Relaxed structures: Fm-3m InTe(111) on Fd-3m MgAl2O4(111)

7 cells of InTe(111) on 4 of MgAl2O4(111), with [3-1-2] along [10-1]; the film is strained by −1.7% and −1.7% in the plane and +2.0% along its normal. The learned potential PET-MAD placed the film on the substrate, for up to three pairs of terminations. DFT then relaxed up to 6 Å on each side of the interface, with the rest of the substrate held and the rest of the film rigid, and the same atoms of each slab alone.

The interface (64 Al, 28 In, 32 Mg, 128 O and 28 Te atoms), relaxed in r2SCAN+rVV10:
280
Lattice="-11.401 0 0 5.7005 -9.8735 0 0 0 46.08" pbc="T T F"
Al -0.012 -6.591 6.503
Al -2.863 -1.655 6.503
Mg -2.949 -8.285 6.882
Mg -5.799 -3.348 6.882
Mg 2.952 -8.167 6.956
Mg 0.102 -3.23 6.956
O 1.294 -7.36 7.291
O -1.327 -7.348 7.303
O -0.029 -5.072 7.285
O -4.177 -2.411 7.303
O -1.556 -2.423 7.291
O -2.879 -0.136 7.285
O 0.012 -9.866 7.619
O -4.331 -7.351 7.583
O -7.015 -7.343 7.628
O -5.681 -5.011 7.586
O -2.838 -4.929 7.619
O 2.835 -4.948 7.612
O -9.865 -2.406 7.628
O -7.181 -2.414 7.583
O -8.531 -0.074 7.586
O -0.016 -0.011 7.612
Al -5.659 -8.197 8.483
Al -4.318 -5.785 8.453
Al -7.076 -5.74 8.482
Al -8.509 -3.261 8.483
Al -9.927 -0.804 8.482
Al -7.168 -0.848 8.453
Al -0.02 -8.324 8.591
Al -1.519 -5.727 8.59
Al 1.537 -5.695 8.616
Al -2.87 -3.387 8.591
Al -4.369 -0.79 8.59
Al -1.313 -0.758 8.616
O 0.002 -6.58 9.378
O -2.849 -1.643 9.378
O -5.673 -6.567 9.561
O -8.523 -1.63 9.561
O -4.466 -9.161 9.71
O 4.393 -9.172 9.717
O -1.238 -9.094 9.725
O 1.319 -9.112 9.661
O -2.797 -6.398 9.723
O 2.805 -6.421 9.718
O -7.317 -4.224 9.71
O -4.088 -4.157 9.725
O -1.532 -4.175 9.661
O 1.542 -4.235 9.717
O -5.647 -1.461 9.723
O -0.045 -1.484 9.718
Mg -2.892 -8.253 10.291
Mg 2.892 -8.205 10.341
Mg -5.743 -3.316 10.291
Mg 0.042 -3.268 10.341
Al -5.692 -9.868 10.893
Al -8.542 -4.932 10.893
Al -2.869 -4.947 10.913
Al -5.72 -0.011 10.913
Mg 0.002 -6.582 11.406
Mg -2.849 -1.645 11.406
Mg -5.702 -6.584 11.454
Mg -8.552 -1.647 11.454
O -5.7 -8.405 12.135
O 0 -8.405 12.135
O -7.279 -5.671 12.135
O -4.122 -5.671 12.135
O -1.578 -5.671 12.135
O 1.578 -5.671 12.135
O -8.551 -3.468 12.135
O -2.85 -3.468 12.135
O -10.129 -0.734 12.135
O -6.972 -0.734 12.135
O -4.429 -0.734 12.135
O -1.272 -0.734 12.135
O -2.85 -8.228 12.26
O 2.85 -8.228 12.26
O -5.701 -3.291 12.26
O 0 -3.291 12.26
Al -4.275 -9.051 13.236
Al -1.425 -9.051 13.236
Al 1.425 -9.051 13.236
Al 4.275 -9.051 13.236
Al -2.85 -6.582 13.236
Al 2.85 -6.582 13.236
Al -7.126 -4.114 13.236
Al -4.275 -4.114 13.236
Al -1.425 -4.114 13.236
Al 1.425 -4.114 13.236
Al -5.7 -1.646 13.236
Al 0 -1.646 13.236
O -2.85 -4.937 14.212
O 2.85 -4.937 14.212
O -5.7 0 14.212
O 0 0 14.212
O -2.85 -9.697 14.337
O 2.85 -9.697 14.337
O -4.122 -7.494 14.337
O -1.578 -7.494 14.337
O 1.578 -7.494 14.337
O 4.122 -7.494 14.337
O -5.7 -4.76 14.337
O 0 -4.76 14.337
O -6.972 -2.557 14.337
O -4.429 -2.557 14.337
O -1.272 -2.557 14.337
O 1.272 -2.557 14.337
Mg -5.7 -6.582 14.982
Mg 0 -6.582 14.982
Mg -8.551 -1.646 14.982
Mg -2.85 -1.646 14.982
Al -2.85 -8.228 15.563
Al 2.85 -8.228 15.563
Al -5.701 -3.291 15.563
Al 0 -3.291 15.563
Mg -2.85 -4.937 16.145
Mg 2.85 -4.937 16.145
Mg -5.7 0 16.145
Mg 0 0 16.145
O -4.122 -8.962 16.79
O -1.578 -8.962 16.79
O 1.578 -8.962 16.79
O 4.122 -8.962 16.79
O -2.85 -6.759 16.79
O 2.85 -6.759 16.79
O -6.972 -4.026 16.79
O -4.429 -4.026 16.79
O -1.272 -4.026 16.79
O 1.272 -4.026 16.79
O -5.7 -1.823 16.79
O 0 -1.823 16.79
O -5.7 -6.582 16.915
O 0 -6.582 16.915
O -8.551 -1.646 16.915
O -2.85 -1.646 16.915
Al -4.275 -7.405 17.891
Al -1.425 -7.405 17.891
Al 1.425 -7.405 17.891
Al 4.275 -7.405 17.891
Al -5.7 -4.937 17.891
Al 0 -4.937 17.891
Al -7.126 -2.468 17.891
Al -4.275 -2.468 17.891
Al -1.425 -2.468 17.891
Al 1.425 -2.468 17.891
Al -8.551 0 17.891
Al -2.85 0 17.891
O -2.85 -8.228 18.867
O 2.85 -8.228 18.867
O -5.701 -3.291 18.867
O 0 -3.291 18.867
O -5.701 -8.051 18.992
O 0 -8.051 18.992
O -6.972 -5.848 18.992
O -4.429 -5.848 18.992
O -1.272 -5.848 18.992
O 1.272 -5.848 18.992
O -8.551 -3.114 18.992
O -2.85 -3.114 18.992
O -9.823 -0.911 18.992
O -7.279 -0.911 18.992
O -4.122 -0.911 18.992
O -1.578 -0.911 18.992
Mg -5.697 -9.872 19.652
Mg -8.549 -4.936 19.652
Mg -2.851 -4.938 19.663
Mg -5.702 -0.001 19.656
Al -5.706 -6.595 20.205
Al 0.008 -6.576 20.198
Al -8.552 -1.651 20.214
Al -2.844 -1.646 20.195
Mg -2.86 -8.242 20.783
Mg 2.866 -8.223 20.787
Mg -5.713 -3.305 20.779
Mg 0.023 -3.282 20.782
O -6.962 -7.321 21.434
O -4.418 -7.328 21.44
O -1.283 -7.325 21.434
O 1.273 -7.32 21.428
O -5.684 -5.118 21.429
O -7.255 -2.371 21.448
O -4.141 -2.392 21.448
O -1.579 -2.406 21.44
O -2.849 -0.183 21.424
O -0.011 -5.099 21.463
O -9.805 -2.389 21.451
O -8.539 -0.171 21.452
O 2.843 -4.935 21.603
O -11.378 -0.007 21.603
O -5.697 -0.001 21.639
O -2.845 -4.94 21.653
Al 0.007 -8.169 22.526
Al -4.335 -5.814 22.529
Al -1.382 -5.808 22.55
Al -2.858 -3.241 22.544
Al -4.214 -0.841 22.532
Al -5.695 -8.223 22.593
Al -7.102 -5.78 22.562
Al 1.422 -5.772 22.585
Al -8.533 -3.275 22.589
Al -9.945 -0.84 22.594
Al -7.176 -0.847 22.552
Al -1.423 -0.837 22.561
O -5.695 -6.589 23.525
O -0.002 -6.593 23.517
O -2.848 -1.653 23.512
O -8.527 -1.649 23.535
O 4.386 -9.144 23.602
O 2.854 -6.468 23.606
O -7.202 -4.187 23.595
O 0.004 -1.549 23.597
O -4.385 -9.131 23.682
O -1.273 -9.116 23.711
O 1.317 -9.116 23.666
O -2.855 -6.461 23.69
O -4.152 -4.192 23.701
O 1.569 -4.205 23.685
O -5.669 -1.452 23.737
O -1.592 -4.22 23.77
Mg 2.894 -8.226 24.242
Mg 0.011 -3.315 24.166
Mg -5.716 -3.268 24.282
Mg -2.857 -8.264 24.393
Al 0.044 -9.819 24.676
Al -2.91 -4.984 24.676
In -8.46 -4.993 25.208
In -0.04 -0.069 25.221
In -2.295 -1.698 26.84
In 4.062 -7.569 27.029
In -6.769 -3.23 27.119
In 0.038 -9.072 27.234
In -3.197 -5.699 27.194
Te -2.794 -8.506 27.444
Te -5.716 -5.608 28.637
Te 1.561 -7.116 28.748
Te -1.51 -4.133 28.86
Te -8.999 -2.592 28.92
Te -4.957 -1.335 29.042
Te -0.97 -0.038 29.075
In -4.629 -8.068 30.402
In -0.82 -6.569 30.64
In -8.218 -5.073 30.598
In 2.408 -9.281 30.67
In -3.958 -3.84 30.683
In 0.001 -2.295 30.799
In -7.324 -1.083 30.783
Te -0.017 -8.956 32.567
Te 4.055 -7.546 32.567
Te -3.274 -6.135 32.567
Te 0.797 -4.725 32.567
Te -6.532 -3.314 32.567
Te -2.46 -1.904 32.567
Te -9.789 -0.493 32.567
In -2.46 -8.486 34.392
In 1.612 -7.076 34.392
In -5.718 -5.665 34.392
In -1.646 -4.255 34.392
In -8.975 -2.844 34.392
In -4.903 -1.434 34.392
In -0.831 -0.023 34.392
Te 2.423 -9.425 36.084
Te -4.906 -8.014 36.084
Te -0.834 -6.604 36.084
Te -8.164 -5.193 36.084
Te -4.092 -3.783 36.084
Te -0.02 -2.372 36.084
Te -7.349 -0.962 36.084
In -0.004 -8.965 38.19
In 4.067 -7.555 38.19
In -3.262 -6.144 38.19
In 0.81 -4.734 38.19
In -6.519 -3.323 38.19
In -2.448 -1.913 38.19
In -9.777 -0.502 38.19
Te -2.451 -8.494 39.609
Te 1.621 -7.084 39.609
Te -5.708 -5.673 39.609
Te -1.636 -4.263 39.609
Te -8.966 -2.852 39.609
Te -4.894 -1.442 39.609
Te -0.822 -0.031 39.609

The strained slab of Fm-3m InTe(111) alone (28 In and 28 Te atoms), relaxed in r2SCAN+rVV10:
56
Lattice="-11.401 0 0 5.7005 -9.8735 0 0 0 25.92" pbc="T T F"
In 0.041 -8.974 6.649
In 4.114 -7.563 6.649
In -3.213 -6.154 6.65
In -6.473 -3.331 6.649
In -9.73 -0.51 6.649
In 0.855 -4.742 6.651
In -2.401 -1.922 6.65
Te -2.38 -8.495 8.553
Te 1.692 -7.085 8.551
Te -5.637 -5.673 8.55
Te -1.566 -4.263 8.553
Te -8.895 -2.852 8.551
Te -4.823 -1.441 8.552
Te -0.751 -0.031 8.551
In 2.503 -9.446 10.395
In -4.827 -8.035 10.395
In -0.754 -6.625 10.395
In -8.083 -5.214 10.394
In -4.012 -3.803 10.395
In 0.06 -2.393 10.395
In -7.269 -0.983 10.395
Te 0.052 -8.979 12.272
Te 4.124 -7.568 12.272
Te -3.205 -6.158 12.272
Te 0.867 -4.747 12.272
Te -6.463 -3.337 12.272
Te -2.391 -1.926 12.272
Te -9.72 -0.516 12.272
In -2.391 -8.509 14.096
In 1.681 -7.098 14.096
In -5.648 -5.688 14.096
In -1.576 -4.277 14.096
In -8.906 -2.867 14.096
In -4.834 -1.456 14.096
In -0.762 -0.046 14.096
Te 2.492 -9.447 15.789
Te -4.837 -8.037 15.789
Te -0.765 -6.626 15.789
Te -8.094 -5.216 15.789
Te -4.023 -3.805 15.789
Te 0.049 -2.395 15.789
Te -7.28 -0.984 15.789
In 0.065 -8.988 17.894
In 4.136 -7.577 17.894
In -3.193 -6.167 17.894
In 0.879 -4.756 17.894
In -6.45 -3.346 17.894
In -2.378 -1.935 17.894
In -9.708 -0.525 17.894
Te -2.382 -8.517 19.313
Te 1.69 -7.106 19.313
Te -5.639 -5.696 19.313
Te -1.567 -4.285 19.313
Te -8.896 -2.875 19.313
Te -4.825 -1.464 19.313
Te -0.753 -0.054 19.313

The interface (64 Al, 28 In, 32 Mg, 128 O and 28 Te atoms), relaxed in r2SCAN+rVV10:
280
Lattice="-11.401 0 0 5.7005 -9.8735 0 0 0 46.08" pbc="T T F"
Al -0.012 -6.591 6.558
Al -2.863 -1.655 6.558
Mg -2.949 -8.285 6.937
Mg -5.799 -3.348 6.937
Mg 2.952 -8.167 7.011
Mg 0.102 -3.23 7.011
O 1.294 -7.36 7.346
O -0.029 -5.072 7.34
O -1.556 -2.423 7.346
O -2.879 -0.136 7.34
O -1.327 -7.348 7.358
O -4.177 -2.411 7.358
O -4.331 -7.351 7.638
O -5.681 -5.011 7.641
O -7.181 -2.414 7.638
O -8.531 -0.074 7.641
O 0.012 -9.866 7.674
O -7.015 -7.343 7.683
O -2.838 -4.929 7.674
O 2.835 -4.948 7.667
O -9.865 -2.406 7.683
O -0.016 -0.011 7.667
Al -5.659 -8.197 8.538
Al -4.318 -5.785 8.507
Al -7.076 -5.74 8.537
Al -8.509 -3.261 8.538
Al -9.927 -0.804 8.537
Al -7.168 -0.848 8.507
Al -0.02 -8.324 8.646
Al -1.519 -5.727 8.644
Al -2.87 -3.387 8.646
Al -4.369 -0.79 8.644
Al 1.537 -5.695 8.671
Al -1.313 -0.758 8.671
O 0.002 -6.58 9.433
O -2.849 -1.643 9.433
O -5.673 -6.567 9.616
O -8.523 -1.63 9.616
O 1.319 -9.112 9.716
O -1.532 -4.175 9.716
O -4.466 -9.161 9.765
O 4.393 -9.172 9.772
O -1.238 -9.094 9.78
O -2.797 -6.398 9.777
O 2.805 -6.421 9.772
O -7.317 -4.224 9.765
O -4.088 -4.157 9.78
O 1.542 -4.235 9.772
O -5.647 -1.461 9.777
O -0.045 -1.484 9.772
Mg -2.892 -8.253 10.346
Mg -5.743 -3.316 10.346
Mg 2.892 -8.205 10.396
Mg 0.042 -3.268 10.396
Al -5.692 -9.868 10.948
Al -8.542 -4.932 10.948
Al -2.869 -4.947 10.968
Al -5.72 -0.011 10.968
Mg -5.702 -6.584 11.509
Mg 0.002 -6.582 11.461
Mg -8.552 -1.647 11.509
Mg -2.849 -1.645 11.461
O -5.7 -8.405 12.19
O 0 -8.405 12.19
O -7.279 -5.671 12.19
O -4.122 -5.671 12.19
O -1.578 -5.671 12.19
O 1.578 -5.671 12.19
O -8.551 -3.468 12.19
O -2.85 -3.468 12.19
O -10.129 -0.734 12.19
O -6.972 -0.734 12.19
O -4.429 -0.734 12.19
O -1.272 -0.734 12.19
O -2.85 -8.228 12.315
O 2.85 -8.228 12.315
O -5.701 -3.291 12.315
O 0 -3.291 12.315
Al -4.275 -9.051 13.291
Al -1.425 -9.051 13.291
Al 1.425 -9.051 13.291
Al 4.275 -9.051 13.291
Al -2.85 -6.582 13.291
Al 2.85 -6.582 13.291
Al -7.126 -4.114 13.291
Al -4.275 -4.114 13.291
Al -1.425 -4.114 13.291
Al 1.425 -4.114 13.291
Al -5.7 -1.646 13.291
Al 0 -1.646 13.291
O -2.85 -4.937 14.267
O 2.85 -4.937 14.267
O -5.7 0 14.267
O 0 0 14.267
O -2.85 -9.697 14.392
O 2.85 -9.697 14.392
O -4.122 -7.494 14.392
O -1.578 -7.494 14.392
O 1.578 -7.494 14.392
O 4.122 -7.494 14.392
O -5.7 -4.76 14.392
O 0 -4.76 14.392
O -6.972 -2.557 14.392
O -4.429 -2.557 14.392
O -1.272 -2.557 14.392
O 1.272 -2.557 14.392
Mg -5.7 -6.582 15.036
Mg 0 -6.582 15.036
Mg -8.551 -1.646 15.036
Mg -2.85 -1.646 15.036
Al -2.85 -8.228 15.618
Al 2.85 -8.228 15.618
Al -5.701 -3.291 15.618
Al 0 -3.291 15.618
Mg -2.85 -4.937 16.2
Mg 2.85 -4.937 16.2
Mg -5.7 0 16.2
Mg 0 0 16.2
O -4.122 -8.962 16.844
O -1.578 -8.962 16.844
O 1.578 -8.962 16.844
O 4.122 -8.962 16.844
O -2.85 -6.759 16.844
O 2.85 -6.759 16.844
O -6.972 -4.026 16.844
O -4.429 -4.026 16.844
O -1.272 -4.026 16.844
O 1.272 -4.026 16.844
O -5.7 -1.823 16.844
O 0 -1.823 16.844
O -5.7 -6.582 16.969
O 0 -6.582 16.969
O -8.551 -1.646 16.969
O -2.85 -1.646 16.969
Al -4.275 -7.405 17.945
Al -1.425 -7.405 17.945
Al 1.425 -7.405 17.945
Al 4.275 -7.405 17.945
Al -5.7 -4.937 17.945
Al 0 -4.937 17.945
Al -7.126 -2.468 17.945
Al -4.275 -2.468 17.945
Al -1.425 -2.468 17.945
Al 1.425 -2.468 17.945
Al -8.551 0 17.945
Al -2.85 0 17.945
O -2.85 -8.228 18.921
O 2.85 -8.228 18.921
O -5.701 -3.291 18.921
O 0 -3.291 18.921
O -5.701 -8.051 19.047
O 0 -8.051 19.047
O -6.972 -5.848 19.047
O -4.429 -5.848 19.047
O -1.272 -5.848 19.047
O 1.272 -5.848 19.047
O -8.551 -3.114 19.047
O -2.85 -3.114 19.047
O -9.823 -0.911 19.047
O -7.279 -0.911 19.047
O -4.122 -0.911 19.047
O -1.578 -0.911 19.047
Mg -8.544 -4.932 19.713
Mg -2.859 -4.932 19.709
Mg -5.701 -0.011 19.707
Mg 0 0.001 19.695
Al 0 -6.585 20.237
Al -5.714 -6.596 20.262
Al -8.56 -1.643 20.264
Al -2.832 -1.645 20.255
Mg -5.698 -3.294 20.817
Mg -2.898 -8.256 20.862
Mg 2.894 -8.254 20.86
Mg 0.009 -3.244 20.863
O -6.994 -7.257 21.481
O -4.438 -7.277 21.454
O -1.27 -7.327 21.516
O 1.272 -7.317 21.515
O -5.711 -5.071 21.52
O -0.006 -5.11 21.546
O -9.774 -2.417 21.482
O -7.234 -2.403 21.519
O -4.157 -2.404 21.512
O -1.613 -2.423 21.471
O -8.501 -0.198 21.476
O -2.882 -0.202 21.451
O -11.397 -0.001 21.601
O -2.858 -4.928 21.702
O 2.823 -4.927 21.702
O -5.706 -0.016 21.697
Al 0.008 -8.227 22.564
Al -7.085 -5.786 22.621
Al -4.35 -5.822 22.573
Al -1.429 -5.784 22.57
Al 1.419 -5.775 22.566
Al -8.534 -3.225 22.606
Al -2.852 -3.221 22.591
Al -7.186 -0.861 22.596
Al -4.188 -0.853 22.571
Al -5.703 -8.267 22.699
Al -9.998 -0.804 22.695
Al -1.385 -0.808 22.687
O -4.324 -9.078 23.549
O 0.012 -1.589 23.538
O 4.331 -9.092 23.55
O -5.707 -6.561 23.579
O -0.006 -6.6 23.639
O -8.521 -1.66 23.58
O -2.861 -1.663 23.564
O 1.322 -9.099 23.701
O -2.843 -6.481 23.701
O -1.245 -9.092 23.805
O 2.794 -6.431 23.754
O -1.552 -4.263 23.819
O -7.316 -4.213 23.752
O -4.136 -4.217 23.804
O 1.504 -4.207 23.819
O -5.684 -1.477 23.801
Mg -5.731 -3.309 24.338
Mg -2.914 -8.305 24.395
Mg 2.948 -8.287 24.397
Mg -0.09 -3.163 24.414
Al 0.073 -9.855 24.703
Al -2.878 -5.027 24.705
Te 2.666 -4.963 25.289
In 0.235 -6.397 25.79
Te -8.943 -0.505 26.736
Te -6.554 -7.445 26.779
Te -1.478 -1.921 26.873
Te 0.739 -8.973 27.04
Te -2.351 -6.047 27.029
Te -5.678 -3.325 27.177
In 1.172 -3.092 27.699
In 3.467 -9.399 28.467
In -4.186 -8.271 28.485
In -6.785 -0.988 28.549
In -3.073 -3.56 28.577
In -7.279 -5.332 28.655
Te -1.71 -8.557 30.443
Te -4.896 -5.749 30.404
Te -8.253 -2.877 30.407
Te -4.094 -1.4 30.401
Te 2.38 -7.119 30.452
Te -0.846 -4.295 30.471
Te -0.043 -0.063 30.498
In 0.784 -9.003 32.136
In -6.545 -7.592 32.136
In -2.474 -6.182 32.136
In 1.598 -4.771 32.136
In -5.731 -3.361 32.136
In -1.659 -1.95 32.136
In -8.988 -0.54 32.136
Te 3.227 -9.473 33.961
Te -4.102 -8.062 33.961
Te -0.031 -6.652 33.961
Te -7.36 -5.241 33.961
Te -3.288 -3.831 33.961
Te 0.784 -2.42 33.961
Te -6.545 -1.01 33.961
In -1.658 -8.534 35.816
In 2.414 -7.123 35.816
In -4.915 -5.713 35.816
In -0.843 -4.302 35.816
In -8.172 -2.892 35.816
In -4.101 -1.481 35.816
In -0.029 -0.071 35.816
Te 0.785 -9.004 37.635
Te -6.545 -7.594 37.635
Te -2.473 -6.183 37.635
Te 1.599 -4.773 37.635
Te -5.73 -3.362 37.635
Te -1.659 -1.952 37.635
Te -8.988 -0.541 37.635
In 3.23 -9.476 39.625
In -4.099 -8.065 39.625
In -0.027 -6.655 39.625
In -7.356 -5.244 39.625
In -3.285 -3.834 39.625
In 0.787 -2.423 39.625
In -6.542 -1.013 39.625

The strained slab of Fm-3m InTe(111) alone (28 In and 28 Te atoms), relaxed in r2SCAN+rVV10:
56
Lattice="-11.401 0 0 5.7005 -9.8735 0 0 0 25.92" pbc="T T F"
Te 0.757 -9.066 6.631
Te -6.572 -7.656 6.631
Te -2.5 -6.245 6.631
Te 1.571 -4.835 6.631
Te -5.758 -3.424 6.631
Te -1.686 -2.014 6.631
Te -9.015 -0.603 6.631
In 3.199 -9.534 8.06
In -4.13 -8.123 8.06
In -0.058 -6.713 8.06
In -7.388 -5.302 8.06
In -3.316 -3.892 8.06
In 0.756 -2.481 8.06
In -6.573 -1.071 8.06
Te -1.674 -8.603 10.142
Te 2.398 -7.193 10.142
Te -4.931 -5.782 10.142
Te -0.86 -4.372 10.142
Te -8.189 -2.961 10.142
Te -4.117 -1.551 10.142
Te -0.045 -0.14 10.142
In 0.764 -9.063 11.826
In -6.565 -7.652 11.826
In -2.494 -6.242 11.826
In 1.578 -4.831 11.826
In -5.751 -3.421 11.826
In -1.679 -2.01 11.826
In -9.008 -0.6 11.826
Te 3.207 -9.533 13.65
Te -4.122 -8.123 13.65
Te -0.051 -6.712 13.65
Te -7.38 -5.302 13.65
Te -3.308 -3.891 13.65
Te 0.764 -2.481 13.65
Te -6.565 -1.07 13.65
In -1.678 -8.594 15.506
In 2.394 -7.184 15.506
In -4.935 -5.773 15.506
In -0.863 -4.363 15.506
In -8.193 -2.952 15.506
In -4.121 -1.542 15.506
In -0.049 -0.131 15.506
Te 0.764 -9.065 17.325
Te -6.565 -7.654 17.325
Te -2.493 -6.244 17.325
Te 1.579 -4.833 17.325
Te -5.75 -3.422 17.325
Te -1.679 -2.012 17.325
Te -9.008 -0.602 17.325
In 3.21 -9.536 19.315
In -4.119 -8.125 19.315
In -0.047 -6.715 19.315
In -7.377 -5.304 19.315
In -3.305 -3.894 19.315
In 0.767 -2.483 19.315
In -6.562 -1.073 19.315
